Relaxed structures from a DFT study of Ta on Pt's site in free-standing monolayer 1T-PtSe2

They can include metastable forms and reference structures, such as a clean host or a free molecule. Learned potentials proposed many of the starting structures, and made any amorphous part.

A slab (Pt24Se50Ta, charge +2, net moment 1 μB), relaxed in r2SCAN+rVV10:
75
Lattice="18.4222 0 0 -9.2111 15.9541 0 0 0 19" pbc="T T F"
Se 9.166 13.66 7.875
Se 16.581 1.027 8.056
Se 0.017 4.233 8.127
Se 14.754 4.245 8.144
Se 9.212 7.442 8.149
Se 1.75 0.98 8.223
Se 9.205 1.043 8.18
Se 12.964 1.02 8.19
Se 5.459 1.05 8.218
Se 7.343 4.237 8.177
Se 11.059 4.233 8.163
Se 3.656 4.25 8.19
Se -1.835 7.44 8.169
Se 1.844 7.454 8.169
Se 5.521 7.458 8.171
Se 12.908 7.458 8.178
Se -3.689 10.648 8.187
Se -0.007 10.634 8.193
Se 3.672 10.646 8.194
Se 7.36 10.675 8.172
Se 11.055 10.669 8.163
Se -1.864 13.819 8.2
Se 1.845 13.807 8.196
Se 5.514 13.814 8.173
Se -5.551 13.859 8.192
Pt -1.814 3.144 9.432
Pt 7.347 0 9.514
Pt 1.818 3.148 9.501
Pt 5.496 3.19 9.526
Pt 9.204 3.18 9.495
Pt 12.916 3.174 9.478
Pt -3.673 6.362 9.486
Pt 0.015 6.355 9.474
Pt 3.687 6.386 9.5
Pt 7.368 6.375 9.485
Pt 11.057 6.372 9.482
Pt -1.848 9.561 9.504
Pt 1.837 9.568 9.515
Pt 5.533 9.583 9.5
Pt 9.21 9.571 9.471
Pt 12.883 9.587 9.502
Pt -3.708 12.772 9.522
Pt -0.01 12.761 9.518
Pt 3.685 12.761 9.529
Pt 7.384 12.789 9.5
Pt 11.003 12.796 9.482
Ta 8.966 15.527 9.5
Pt 5.581 15.927 9.519
Pt 1.861 15.95 9.498
Pt 3.631 0.001 9.569
Se -0.025 2.005 10.777
Se 7.361 2.131 10.831
Se 11.067 2.129 10.813
Se 14.778 2.121 10.809
Se -1.82 5.253 10.782
Se 1.854 5.291 10.81
Se 5.533 5.324 10.831
Se 9.213 5.311 10.806
Se 12.9 5.295 10.799
Se -3.699 8.493 10.82
Se -0.002 8.478 10.823
Se 3.699 8.511 10.828
Se 7.384 8.503 10.805
Se 11.035 8.501 10.803
Se -5.598 11.737 10.81
Se -1.863 11.693 10.837
Se 5.565 11.711 10.827
Se 9.206 11.682 10.827
Se 0.005 14.907 10.822
Se 3.712 14.908 10.837
Se 3.658 2.131 10.875
Se 1.84 11.699 10.85
Se -7.4 14.873 10.946
Se -3.7 14.899 10.856
Se 7.249 14.767 11.125

A slab (Pt24Se50Ta, net moment 1 μB), relaxed in r2SCAN+rVV10:
75
Lattice="18.4222 0 0 -9.2111 15.9541 0 0 0 19" pbc="T T F"
Se 1.925 1.131 7.938
Se 9.188 13.713 7.941
Se 5.464 1.041 8.127
Se 9.202 1.049 8.104
Se 12.928 1.04 8.108
Se 16.674 1.003 8.119
Se 7.371 4.242 8.1
Se 11.069 4.239 8.103
Se 14.769 4.229 8.109
Se 0.006 4.256 8.099
Se 3.69 4.275 8.105
Se -1.837 7.444 8.109
Se 1.844 7.445 8.124
Se 5.525 7.439 8.113
Se 9.217 7.44 8.1
Se 12.898 7.451 8.104
Se -3.694 10.649 8.112
Se -0.007 10.633 8.119
Se 3.679 10.624 8.122
Se 7.348 10.611 8.104
Se 11.036 10.692 8.126
Se -5.555 13.837 8.11
Se -1.864 13.818 8.112
Se 1.84 13.814 8.108
Se 5.523 13.811 8.098
Pt -1.802 3.147 9.425
Pt 1.857 3.207 9.413
Pt 5.522 3.186 9.425
Pt 9.22 3.179 9.424
Pt 12.92 3.17 9.426
Pt -3.677 6.366 9.423
Pt 0.001 6.373 9.437
Pt 3.685 6.383 9.446
Pt 7.374 6.372 9.426
Pt 11.062 6.37 9.424
Pt -1.854 9.572 9.434
Pt 1.834 9.571 9.447
Pt 5.52 9.562 9.444
Pt 9.207 9.569 9.424
Pt 12.88 9.584 9.427
Pt 7.357 12.732 9.412
Pt -3.703 12.768 9.444
Pt -0.011 12.763 9.434
Pt 3.687 12.757 9.434
Ta -8.831 15.731 9.392
Pt 1.854 15.945 9.422
Pt 5.58 15.931 9.423
Pt -1.865 15.952 9.427
Pt 11.022 12.803 9.455
Pt -5.582 15.951 9.455
Se 7.37 2.124 10.75
Se 11.067 2.116 10.744
Se 14.774 2.099 10.742
Se -1.841 5.291 10.744
Se 9.222 5.305 10.745
Se 12.906 5.301 10.745
Se -3.703 8.504 10.744
Se 7.379 8.497 10.749
Se 11.05 8.5 10.749
Se -0.01 14.899 10.743
Se 3.703 14.892 10.742
Se 0.05 2.097 10.757
Se 3.679 2.137 10.763
Se 1.84 5.332 10.776
Se 5.536 5.305 10.75
Se -0.015 8.506 10.764
Se 3.675 8.508 10.779
Se -5.567 11.712 10.756
Se -1.855 11.7 10.768
Se 1.832 11.705 10.763
Se 5.506 11.684 10.775
Se 9.194 11.689 10.762
Se -3.721 14.909 10.756
Se 7.415 14.852 10.755
Se -7.23 14.804 11.062

A slab (Pt24Se50Ta, charge +1), relaxed in r2SCAN+rVV10:
75
Lattice="18.4222 0 0 -9.2111 15.9541 0 0 0 19" pbc="T T F"
Se 9.253 13.691 7.882
Se 1.839 1.068 8.079
Se 5.452 1.033 8.198
Se 9.196 1.048 8.172
Se 12.926 1.041 8.19
Se 16.637 0.983 8.193
Se 0.001 4.237 8.168
Se 7.359 4.248 8.162
Se 11.065 4.243 8.167
Se 14.77 4.227 8.185
Se 3.681 4.265 8.16
Se -1.831 7.439 8.187
Se 1.845 7.448 8.186
Se 5.523 7.468 8.182
Se 9.218 7.454 8.156
Se 12.911 7.451 8.177
Se -3.676 10.642 8.192
Se 0.004 10.632 8.198
Se 3.689 10.644 8.186
Se 7.375 10.676 8.166
Se 11.064 10.683 8.177
Se -5.525 13.829 8.176
Se -1.856 13.809 8.194
Se 1.848 13.812 8.192
Se 5.535 13.845 8.173
Pt -1.807 3.132 9.5
Pt 1.842 3.172 9.471
Pt 5.516 3.184 9.488
Pt 9.21 3.186 9.486
Pt 12.909 3.178 9.498
Pt -3.672 6.362 9.5
Pt 0.006 6.365 9.503
Pt 3.687 6.381 9.503
Pt 7.372 6.383 9.484
Pt 11.06 6.377 9.486
Pt -5.53 9.58 9.5
Pt -1.839 9.565 9.514
Pt 1.849 9.572 9.514
Pt 5.546 9.598 9.502
Pt 9.219 9.582 9.479
Pt -7.39 12.802 9.5
Pt -3.694 12.763 9.522
Pt -0.001 12.762 9.516
Pt 3.698 12.771 9.513
Pt 7.412 12.809 9.474
Ta -8.999 15.583 9.501
Pt -5.585 15.941 9.527
Pt 5.544 15.946 9.53
Pt -1.871 15.951 9.498
Pt 1.844 15.952 9.498
Se 0.042 2.038 10.808
Se 3.668 2.13 10.828
Se 7.362 2.128 10.814
Se 11.052 2.128 10.814
Se 14.754 2.119 10.833
Se -1.833 5.278 10.816
Se 1.849 5.282 10.81
Se 5.539 5.307 10.808
Se 9.215 5.314 10.803
Se 12.897 5.306 10.814
Se -3.695 8.5 10.823
Se 0.006 8.494 10.833
Se 3.708 8.516 10.828
Se 7.393 8.513 10.807
Se 11.045 8.506 10.809
Se -5.571 11.715 10.824
Se -1.85 11.699 10.844
Se 1.855 11.706 10.838
Se 9.211 11.701 10.825
Se 5.593 11.75 10.803
Se -3.719 14.907 10.835
Se -0.015 14.906 10.818
Se 3.679 14.9 10.84
Se 7.367 14.895 10.925
Se -7.271 14.788 11.118

A slab (Pt24Se50Ta, charge +1), relaxed in HSE06:
75
Lattice="18.4601 0 0 -9.23 15.9869 0 0 0 19" pbc="T T F"
Se 9.273 13.725 7.893
Se 1.845 1.075 8.089
Se 5.458 1.034 8.216
Se 9.211 1.049 8.193
Se 12.95 1.041 8.211
Se 16.664 0.99 8.21
Se -0.001 4.249 8.189
Se 14.798 4.238 8.204
Se 3.687 4.276 8.178
Se 7.372 4.257 8.178
Se 11.086 4.252 8.184
Se -1.836 7.457 8.21
Se 1.846 7.465 8.208
Se 5.532 7.486 8.2
Se 9.235 7.47 8.172
Se 12.936 7.47 8.196
Se -3.684 10.666 8.215
Se 0.002 10.655 8.224
Se 3.694 10.668 8.209
Se 7.389 10.702 8.183
Se 11.085 10.71 8.195
Se -1.862 13.837 8.218
Se 1.849 13.84 8.217
Se -5.538 13.856 8.199
Se 5.543 13.871 8.196
Pt 11.074 -0.001 9.498
Pt -1.814 3.141 9.499
Pt 1.845 3.18 9.468
Pt 5.525 3.192 9.483
Pt 9.226 3.193 9.481
Pt 12.933 3.186 9.494
Pt -3.682 6.377 9.499
Pt 0.004 6.379 9.503
Pt 3.694 6.396 9.5
Pt 7.386 6.397 9.478
Pt 11.081 6.391 9.48
Pt -5.544 9.602 9.499
Pt -1.845 9.586 9.518
Pt 1.852 9.593 9.517
Pt 5.556 9.618 9.5
Pt 9.236 9.602 9.473
Pt -7.405 12.826 9.499
Pt -3.704 12.789 9.525
Pt -0.003 12.789 9.52
Pt 3.703 12.798 9.515
Pt 7.424 12.834 9.472
Ta -9.017 15.621 9.5
Pt -5.597 15.975 9.526
Pt -1.878 15.985 9.498
Pt 5.554 15.979 9.53
Se 0.041 2.052 10.789
Se 3.675 2.135 10.802
Se 7.375 2.135 10.788
Se 11.072 2.134 10.789
Se 14.781 2.125 10.808
Se -1.839 5.291 10.793
Se 1.853 5.293 10.787
Se 5.55 5.318 10.781
Se 9.232 5.325 10.774
Se 12.92 5.318 10.787
Se -3.707 8.518 10.801
Se 0.004 8.512 10.813
Se 3.716 8.534 10.805
Se 7.408 8.53 10.779
Se 11.065 8.523 10.782
Se -5.587 11.742 10.804
Se -1.856 11.724 10.826
Se 1.857 11.731 10.819
Se 9.229 11.723 10.8
Se 5.605 11.776 10.782
Se -3.733 14.938 10.815
Se -0.019 14.939 10.797
Se 3.684 14.931 10.82
Se 7.377 14.926 10.909
Se -7.292 14.819 11.107

A slab (Pt24Se50Ta, charge -1), relaxed in r2SCAN+rVV10:
75
Lattice="18.4222 0 0 -9.2111 15.9541 0 0 0 19" pbc="T T F"
Se 16.45 1.139 7.932
Se 1.779 1.094 8.248
Se 5.496 1.056 8.247
Se 9.222 1.051 8.247
Se 7.375 4.243 8.213
Se 0.004 4.256 8.216
Se 3.747 4.29 8.165
Se 11.05 4.257 8.203
Se 5.543 7.436 8.183
Se 9.224 7.445 8.213
Se 12.912 7.442 8.246
Se -1.85 7.452 8.231
Se 1.828 7.453 8.217
Se -0.021 10.649 8.23
Se 3.671 10.645 8.218
Se 7.369 10.566 8.165
Se -3.703 10.651 8.24
Se 11.044 10.668 8.246
Se -1.864 13.836 8.241
Se 1.833 13.831 8.233
Se 5.527 13.822 8.218
Se 12.93 1.049 8.253
Se 14.767 4.231 8.251
Se -5.573 13.854 8.252
Se 9.154 13.867 8.25
Pt -1.809 3.144 9.539
Pt 5.515 3.194 9.543
Pt 0.004 6.38 9.548
Pt 3.691 6.39 9.52
Pt 7.376 6.378 9.525
Pt 1.832 9.578 9.541
Pt 5.522 9.563 9.52
Pt 9.202 9.582 9.543
Pt 3.688 12.761 9.55
Pt 5.584 15.949 9.54
Pt 3.621 0.02 9.572
Pt 7.351 0.007 9.564
Ta 18.009 0.241 9.647
Pt 1.859 3.229 9.557
Pt 9.227 3.184 9.552
Pt 12.901 3.188 9.559
Pt -3.673 6.367 9.564
Pt 11.067 6.372 9.552
Pt -1.858 9.582 9.556
Pt 12.881 9.585 9.563
Pt 7.344 12.73 9.558
Pt -3.716 12.782 9.563
Pt -0.016 12.772 9.557
Pt 11.004 12.809 9.572
Pt 1.861 15.951 9.566
Se 5.525 5.329 10.844
Se 7.359 8.505 10.844
Se 3.687 2.145 10.885
Se 7.364 2.138 10.878
Se 11.069 2.126 10.89
Se 14.804 2.09 10.904
Se -1.82 5.264 10.855
Se 1.865 5.338 10.857
Se 9.216 5.316 10.857
Se 12.904 5.306 10.889
Se -3.691 8.503 10.882
Se -0.007 8.513 10.872
Se 3.678 8.512 10.856
Se 11.042 8.508 10.876
Se -5.562 11.72 10.881
Se -1.861 11.71 10.882
Se 1.835 11.703 10.873
Se 5.521 11.669 10.859
Se 9.197 11.69 10.886
Se -3.72 14.911 10.882
Se 0.002 14.899 10.884
Se 3.743 14.898 10.857
Se -7.47 14.95 10.882
Se 0.007 2.226 11.068
Se 7.288 14.835 11.067

A slab (Pt24Se50Ta, charge -1, net moment 2 μB), relaxed in r2SCAN+rVV10:
75
Lattice="18.4222 0 0 -9.2111 15.9541 0 0 0 19" pbc="T T F"
Se 16.432 0.992 7.877
Se 1.793 1.107 8.286
Se 5.508 1.063 8.302
Se 9.224 1.056 8.307
Se 12.936 1.052 8.301
Se 7.38 4.246 8.294
Se 11.075 4.25 8.3
Se -0.007 4.263 8.337
Se 3.7 4.265 8.287
Se 1.835 7.443 8.303
Se 5.537 7.431 8.28
Se 9.228 7.436 8.298
Se 12.911 7.437 8.313
Se -1.841 7.452 8.326
Se -3.698 10.647 8.308
Se -0.009 10.643 8.307
Se 3.685 10.636 8.286
Se 7.373 10.603 8.266
Se 11.042 10.654 8.296
Se -5.567 13.848 8.297
Se -1.857 13.836 8.296
Se 1.843 13.823 8.295
Se 5.525 13.799 8.27
Se 9.166 13.848 8.281
Se 14.805 4.242 8.353
Pt 3.624 0.02 9.614
Pt 7.356 0.006 9.622
Ta 18.01 0.247 9.608
Pt 16.629 3.1 9.631
Pt 5.523 3.191 9.62
Pt 9.227 3.185 9.624
Pt 12.924 3.181 9.63
Pt 3.687 6.384 9.618
Pt 7.378 6.375 9.614
Pt 11.07 6.374 9.632
Pt -5.536 9.587 9.629
Pt -1.852 9.586 9.635
Pt 1.839 9.58 9.623
Pt 5.528 9.562 9.603
Pt 9.211 9.574 9.615
Pt 7.355 12.742 9.621
Pt -3.712 12.783 9.617
Pt -0.01 12.773 9.62
Pt 3.685 12.752 9.616
Pt 11.012 12.801 9.615
Pt 5.582 15.942 9.581
Pt 1.868 15.951 9.619
Pt 1.85 3.214 9.652
Pt -3.666 6.381 9.654
Pt 0 6.391 9.65
Se 7.37 2.131 10.944
Se 11.073 2.121 10.948
Se 14.78 2.079 10.94
Se 5.531 5.32 10.938
Se 9.219 5.311 10.944
Se 3.683 8.514 10.938
Se 7.367 8.504 10.933
Se 11.052 8.512 10.946
Se -5.553 11.728 10.944
Se -1.861 11.724 10.946
Se 5.523 11.676 10.931
Se 9.207 11.696 10.942
Se -7.477 14.95 10.906
Se -3.722 14.913 10.93
Se 0.007 14.901 10.94
Se 3.742 14.899 10.917
Se 3.691 2.128 10.955
Se 1.857 5.335 10.959
Se 12.912 5.302 10.96
Se -1.828 5.414 11.028
Se -3.688 8.521 10.964
Se -0.007 8.525 10.964
Se 1.832 11.711 10.953
Se 0.028 2.207 11.123
Se 7.295 14.831 11.086

A slab (Pt24Se50Ta, charge -1, net moment 2 μB), relaxed in HSE06:
75
Lattice="18.4601 0 0 -9.23 15.9869 0 0 0 19" pbc="T T F"
Se 16.45 0.951 7.887
Se 1.812 1.131 8.332
Se 12.957 1.055 8.344
Se 7.382 10.617 8.334
Se 5.53 13.809 8.326
Se 9.18 13.841 8.326
Se -5.582 13.874 8.348
Se -1.862 13.865 8.348
Se 5.521 1.07 8.356
Se 9.24 1.06 8.36
Se -0.005 4.285 8.412
Se 3.703 4.281 8.357
Se 7.394 4.257 8.358
Se 11.095 4.259 8.362
Se 14.834 4.258 8.41
Se 5.544 7.446 8.352
Se 9.242 7.447 8.364
Se -1.845 7.469 8.394
Se 1.84 7.463 8.376
Se 12.93 7.453 8.371
Se -3.707 10.666 8.364
Se -0.01 10.663 8.368
Se 3.688 10.653 8.357
Se 11.061 10.664 8.354
Se 1.846 13.849 8.35
Pt 3.631 0.02 9.641
Ta 18.053 0.227 9.596
Pt -3.722 12.81 9.646
Pt 11.033 12.819 9.646
Pt 1.87 15.985 9.649
Pt 5.582 15.962 9.599
Pt 7.37 0.006 9.654
Pt -1.803 3.122 9.67
Pt 1.854 3.226 9.695
Pt 5.535 3.198 9.66
Pt 9.243 3.191 9.661
Pt 12.952 3.185 9.659
Pt -3.678 6.4 9.696
Pt -0.003 6.413 9.704
Pt 3.693 6.4 9.67
Pt 7.39 6.386 9.661
Pt 11.089 6.385 9.673
Pt -1.858 9.609 9.676
Pt 1.838 9.601 9.671
Pt 5.533 9.577 9.653
Pt 9.227 9.587 9.658
Pt 12.911 9.605 9.665
Pt -0.012 12.8 9.655
Pt 3.689 12.778 9.657
Pt 7.364 12.756 9.657
Se 14.805 2.074 10.933
Se -3.731 14.942 10.939
Se 3.75 14.935 10.928
Se -7.487 14.972 10.91
Se 3.697 2.129 10.966
Se 7.385 2.131 10.958
Se 11.096 2.123 10.956
Se 5.541 5.328 10.964
Se 9.236 5.318 10.966
Se 12.937 5.308 10.973
Se 1.857 5.352 10.992
Se -3.702 8.545 10.981
Se 3.684 8.534 10.97
Se 7.379 8.518 10.959
Se 11.075 8.526 10.965
Se -0.009 8.557 10.989
Se 1.829 11.739 10.972
Se 5.524 11.698 10.958
Se 9.223 11.718 10.955
Se -5.563 11.751 10.954
Se -1.869 11.754 10.958
Se 0.005 14.933 10.95
Se 0.032 2.209 11.113
Se -1.841 5.453 11.067
Se 7.3 14.84 11.077

A slab (Pt24Se50Ta, charge -1), relaxed in HSE06:
75
Lattice="18.4601 0 0 -9.23 15.9869 0 0 0 19" pbc="T T F"
Se 16.472 1.148 7.958
Se 0.005 4.266 8.25
Se 3.778 4.311 8.185
Se 7.402 4.252 8.248
Se 11.075 4.264 8.24
Se 5.56 7.449 8.216
Se 1.835 7.467 8.248
Se 9.249 7.452 8.248
Se 7.386 10.563 8.188
Se 3.682 10.664 8.249
Se 12.956 1.048 8.272
Se 1.798 1.104 8.276
Se 5.512 1.057 8.279
Se 9.241 1.053 8.277
Se 14.801 4.242 8.271
Se -1.851 7.466 8.259
Se 12.939 7.458 8.277
Se -3.709 10.672 8.269
Se -0.019 10.669 8.257
Se 11.071 10.685 8.28
Se 5.539 13.849 8.252
Se -5.583 13.881 8.285
Se -1.867 13.863 8.269
Se 1.839 13.857 8.259
Se 9.173 13.876 8.276
Pt 14.815 0 9.543
Pt -1.822 3.156 9.542
Pt 3.703 6.405 9.53
Pt 7.395 6.389 9.538
Pt 1.838 9.597 9.549
Pt 5.535 9.578 9.531
Pt 3.632 0.02 9.583
Pt 7.369 0.004 9.572
Pt 1.873 3.241 9.561
Pt 5.533 3.201 9.552
Pt 9.248 3.19 9.564
Pt 12.935 3.19 9.564
Pt -3.678 6.379 9.57
Pt 0.006 6.394 9.556
Pt 11.092 6.384 9.564
Pt -1.858 9.6 9.562
Pt 9.225 9.595 9.553
Pt 12.911 9.603 9.573
Pt 7.36 12.745 9.563
Pt -3.722 12.807 9.571
Pt -0.013 12.797 9.562
Pt 3.696 12.785 9.557
Pt 11.028 12.832 9.584
Pt 1.866 15.983 9.57
Ta 18.049 0.236 9.653
Se -1.822 5.272 10.841
Se 5.538 5.339 10.833
Se 1.872 5.352 10.842
Se 3.684 8.531 10.848
Se 7.376 8.521 10.834
Se 5.53 11.69 10.844
Se 3.752 14.93 10.842
Se 7.385 2.138 10.866
Se 11.098 2.128 10.874
Se 14.825 2.099 10.883
Se 3.698 2.152 10.868
Se 9.238 5.324 10.85
Se 12.936 5.312 10.873
Se -3.694 8.518 10.867
Se -0.005 8.53 10.858
Se 11.072 8.522 10.867
Se -5.568 11.741 10.87
Se -1.862 11.733 10.865
Se 1.84 11.727 10.858
Se 9.215 11.709 10.87
Se -3.722 14.939 10.87
Se 0.006 14.927 10.867
Se -7.48 14.977 10.874
Se 0.009 2.237 11.04
Se 7.296 14.859 11.042

A slab (Pt24Se50Ta, charge -1), relaxed in HSE06:
75
Lattice="18.4601 0 0 -9.23 15.9869 0 0 0 19" pbc="T T F"
Se 16.451 0.947 7.884
Se 1.812 1.132 8.333
Se 12.956 1.054 8.345
Se 7.382 10.616 8.337
Se 5.529 13.807 8.326
Se 9.18 13.838 8.326
Se -5.582 13.873 8.35
Se 5.521 1.069 8.358
Se 9.24 1.058 8.362
Se -0.006 4.284 8.417
Se 3.703 4.28 8.36
Se 7.394 4.256 8.361
Se 11.096 4.257 8.365
Se 14.834 4.256 8.415
Se 5.545 7.444 8.355
Se 9.243 7.445 8.367
Se -1.845 7.467 8.399
Se 1.84 7.461 8.38
Se 12.931 7.451 8.375
Se -3.708 10.664 8.366
Se -0.011 10.661 8.37
Se 3.687 10.651 8.359
Se 11.061 10.661 8.356
Se 1.846 13.848 8.351
Se -1.862 13.864 8.35
Pt 3.631 0.019 9.642
Ta 18.055 0.225 9.594
Pt -3.722 12.808 9.648
Pt 11.032 12.818 9.647
Pt 5.581 15.96 9.598
Pt 7.37 0.004 9.656
Pt -1.802 3.123 9.677
Pt 1.854 3.226 9.698
Pt 5.535 3.197 9.662
Pt 9.243 3.189 9.663
Pt 12.952 3.183 9.662
Pt -3.678 6.398 9.7
Pt -0.003 6.412 9.708
Pt 3.693 6.398 9.673
Pt 7.39 6.385 9.664
Pt 11.089 6.384 9.676
Pt -1.859 9.608 9.679
Pt 1.838 9.6 9.673
Pt 5.533 9.576 9.655
Pt 9.227 9.585 9.661
Pt 12.911 9.603 9.668
Pt -0.013 12.799 9.656
Pt 3.689 12.777 9.659
Pt 7.364 12.755 9.659
Pt 1.87 15.983 9.65
Se 14.806 2.071 10.935
Se -3.732 14.941 10.94
Se 3.75 14.934 10.928
Se -7.487 14.97 10.911
Se 3.698 2.127 10.969
Se 7.386 2.13 10.961
Se 11.095 2.121 10.958
Se 5.541 5.326 10.967
Se 9.236 5.316 10.969
Se 12.936 5.305 10.976
Se 1.857 5.352 10.996
Se -3.702 8.545 10.984
Se 3.684 8.533 10.973
Se 7.379 8.517 10.962
Se 11.075 8.525 10.968
Se -0.009 8.557 10.992
Se -5.564 11.75 10.956
Se 1.829 11.738 10.974
Se 5.523 11.696 10.961
Se 9.223 11.717 10.957
Se -1.869 11.753 10.96
Se 0.005 14.931 10.952
Se 0.032 2.207 11.116
Se -1.841 5.452 11.072
Se 7.299 14.838 11.076

A slab (Pt24Se50Ta, charge -2, net moment 3 μB), relaxed in r2SCAN+rVV10:
75
Lattice="18.4222 0 0 -9.2111 15.9541 0 0 0 19" pbc="T T F"
Se 16.539 1.087 7.849
Se 1.8 1.096 8.326
Se 5.507 1.07 8.339
Se 7.387 4.247 8.348
Se 3.713 4.267 8.324
Se 1.844 7.436 8.341
Se 5.543 7.436 8.336
Se 9.226 7.434 8.348
Se 3.693 10.64 8.341
Se 7.372 10.605 8.324
Se 11.038 10.651 8.339
Se -5.56 13.846 8.343
Se 9.162 13.847 8.327
Se 12.931 1.026 8.384
Se 9.231 1.058 8.356
Se 11.072 4.244 8.353
Se 14.788 4.243 8.384
Se 0.004 4.266 8.364
Se -1.837 7.449 8.364
Se 12.91 7.431 8.356
Se -3.698 10.642 8.352
Se -0.005 10.639 8.358
Se -1.853 13.836 8.352
Se 1.842 13.821 8.365
Se 5.519 13.817 8.365
Ta 17.982 0.255 9.617
Pt 3.634 0.015 9.658
Pt 7.353 0.002 9.674
Pt -1.788 3.112 9.656
Pt 1.856 3.206 9.684
Pt 5.526 3.189 9.667
Pt 9.231 3.181 9.681
Pt 12.927 3.173 9.684
Pt -3.667 6.376 9.691
Pt 0.005 6.39 9.687
Pt 3.691 6.381 9.664
Pt 7.381 6.375 9.669
Pt 11.072 6.37 9.681
Pt -1.85 9.58 9.68
Pt 1.84 9.574 9.672
Pt 5.53 9.567 9.664
Pt 9.213 9.574 9.668
Pt 12.885 9.585 9.674
Pt 7.363 12.745 9.685
Pt -3.709 12.778 9.665
Pt -0.01 12.767 9.68
Pt 3.681 12.755 9.688
Pt 11.015 12.8 9.658
Pt 1.856 15.942 9.691
Pt 5.622 15.947 9.656
Se -7.473 14.951 10.943
Se 3.694 2.121 10.995
Se 7.368 2.124 10.994
Se 11.076 2.116 11.007
Se 14.807 2.088 10.975
Se 1.858 5.326 10.993
Se 5.532 5.318 10.99
Se 9.223 5.311 10.998
Se 12.917 5.304 11.006
Se -3.683 8.512 11.008
Se -0.008 8.522 11.012
Se 3.682 8.51 10.989
Se 7.372 8.504 10.99
Se 11.056 8.511 10.994
Se -5.552 11.729 10.991
Se -1.864 11.713 10.997
Se 1.827 11.7 11.013
Se 5.528 11.682 10.994
Se 9.221 11.695 10.996
Se -3.722 14.898 10.991
Se -0.002 14.888 11.008
Se -1.83 5.397 11.056
Se 3.622 14.841 11.057
Se 0.023 2.193 11.151
Se 7.324 14.838 11.151

A slab (Pt24Se50Ta, charge +1), relaxed in HSE06:
75
Lattice="18.4601 0 0 -9.23 15.9869 0 0 0 19" pbc="T T F"
Se 1.913 1.099 7.943
Se 9.24 13.77 7.926
Se 9.219 1.049 8.15
Se 0 4.258 8.144
Se 3.683 4.268 8.132
Se 7.379 4.256 8.132
Se 11.091 4.255 8.141
Se 9.234 7.469 8.131
Se 12.933 7.477 8.15
Se 7.378 10.668 8.132
Se 5.543 13.859 8.144
Se 5.473 1.035 8.161
Se 12.955 1.045 8.159
Se 16.695 1.015 8.165
Se 14.803 4.244 8.159
Se -1.832 7.464 8.169
Se 1.845 7.464 8.168
Se 5.524 7.471 8.161
Se -3.685 10.675 8.172
Se 0.002 10.657 8.182
Se 3.689 10.659 8.168
Se 11.073 10.727 8.159
Se -1.858 13.841 8.172
Se 1.85 13.842 8.17
Se -5.54 13.857 8.15
Pt 1.846 3.181 9.421
Pt 5.531 3.192 9.434
Pt 9.234 3.193 9.437
Pt 12.941 3.187 9.448
Pt 7.387 6.394 9.436
Pt 11.082 6.393 9.437
Pt 9.233 9.601 9.433
Pt 7.401 12.802 9.42
Ta -8.884 15.767 9.439
Pt 7.36 0 9.453
Pt 11.086 -0.001 9.452
Pt -1.813 3.16 9.46
Pt -3.685 6.386 9.452
Pt 0.002 6.384 9.465
Pt 3.688 6.386 9.46
Pt -5.548 9.612 9.452
Pt -1.848 9.592 9.475
Pt 1.848 9.592 9.477
Pt 5.546 9.603 9.46
Pt -7.409 12.841 9.464
Pt -3.704 12.797 9.479
Pt -0.001 12.792 9.475
Pt 3.702 12.794 9.466
Pt -5.597 15.983 9.466
Pt 5.583 15.977 9.462
Se 7.379 2.138 10.742
Se 11.082 2.135 10.743
Se 1.844 5.275 10.743
Se 5.551 5.312 10.738
Se 9.236 5.326 10.731
Se 12.923 5.322 10.742
Se 7.406 8.526 10.738
Se 11.068 8.527 10.741
Se 5.587 11.757 10.742
Se 0.029 2.085 10.78
Se 3.682 2.139 10.754
Se 14.791 2.119 10.754
Se -1.847 5.307 10.757
Se -3.714 8.526 10.754
Se -0.002 8.515 10.775
Se 3.705 8.521 10.768
Se -5.586 11.748 10.761
Se -1.858 11.731 10.782
Se 1.855 11.732 10.776
Se 9.22 11.728 10.753
Se -3.738 14.95 10.763
Se -0.012 14.941 10.754
Se 3.707 14.933 10.759
Se 7.431 14.921 10.79
Se -7.261 14.846 11.074

A slab (Pt24Se50Ta, net moment 1 μB), relaxed in HSE06:
75
Lattice="18.4601 0 0 -9.23 15.9869 0 0 0 19" pbc="T T F"
Se 16.483 0.94 7.863
Se 1.795 1.083 8.285
Se 5.521 1.061 8.32
Se 9.242 1.054 8.328
Se 12.968 1.051 8.319
Se 7.377 4.259 8.324
Se 11.096 4.259 8.329
Se 5.526 7.456 8.338
Se 9.232 7.46 8.333
Se 12.935 7.453 8.345
Se -3.697 10.66 8.347
Se 3.688 10.662 8.341
Se 7.388 10.691 8.342
Se 11.069 10.664 8.323
Se 1.853 13.844 8.331
Se 5.54 13.817 8.303
Se -5.567 13.862 8.316
Se -1.853 13.855 8.328
Se 9.214 13.869 8.28
Se 3.642 4.239 8.359
Se -0.017 4.271 8.399
Se 14.842 4.252 8.395
Se -1.841 7.464 8.383
Se 1.831 7.457 8.359
Se -0.004 10.658 8.357
Pt 3.635 0.009 9.605
Pt 7.372 0.003 9.623
Pt 11.101 0 9.621
Ta 18.07 0.212 9.562
Pt 5.525 3.191 9.626
Pt 9.234 3.193 9.621
Pt 12.946 3.187 9.631
Pt 3.681 6.381 9.648
Pt 7.382 6.389 9.631
Pt 11.082 6.389 9.638
Pt 5.542 9.595 9.633
Pt 9.228 9.595 9.63
Pt 12.914 9.602 9.64
Pt -3.713 12.804 9.626
Pt -0.005 12.797 9.638
Pt 3.696 12.786 9.641
Pt 7.385 12.799 9.644
Pt 11.043 12.817 9.614
Pt 5.592 15.968 9.586
Pt 16.65 3.107 9.67
Pt 1.825 3.186 9.679
Pt -3.68 6.396 9.677
Pt -0.007 6.404 9.692
Pt -1.853 9.604 9.663
Pt 1.844 9.597 9.655
Se 3.689 2.113 10.94
Se 7.378 2.135 10.918
Se 11.084 2.13 10.92
Se 14.781 2.081 10.924
Se 5.539 5.318 10.937
Se 9.227 5.32 10.927
Se 12.921 5.308 10.941
Se 3.701 8.522 10.937
Se 7.384 8.521 10.935
Se 11.067 8.527 10.931
Se -5.565 11.749 10.928
Se 5.547 11.722 10.942
Se 9.23 11.731 10.934
Se -1.863 11.752 10.942
Se -3.732 14.944 10.909
Se 0.008 14.939 10.923
Se 3.754 14.947 10.906
Se -7.482 14.968 10.885
Se 1.847 5.317 10.974
Se -3.706 8.541 10.961
Se -0.001 8.547 10.975
Se 1.843 11.739 10.954
Se 0 2.168 11.137
Se -1.848 5.451 11.058
Se 7.31 14.883 11.105
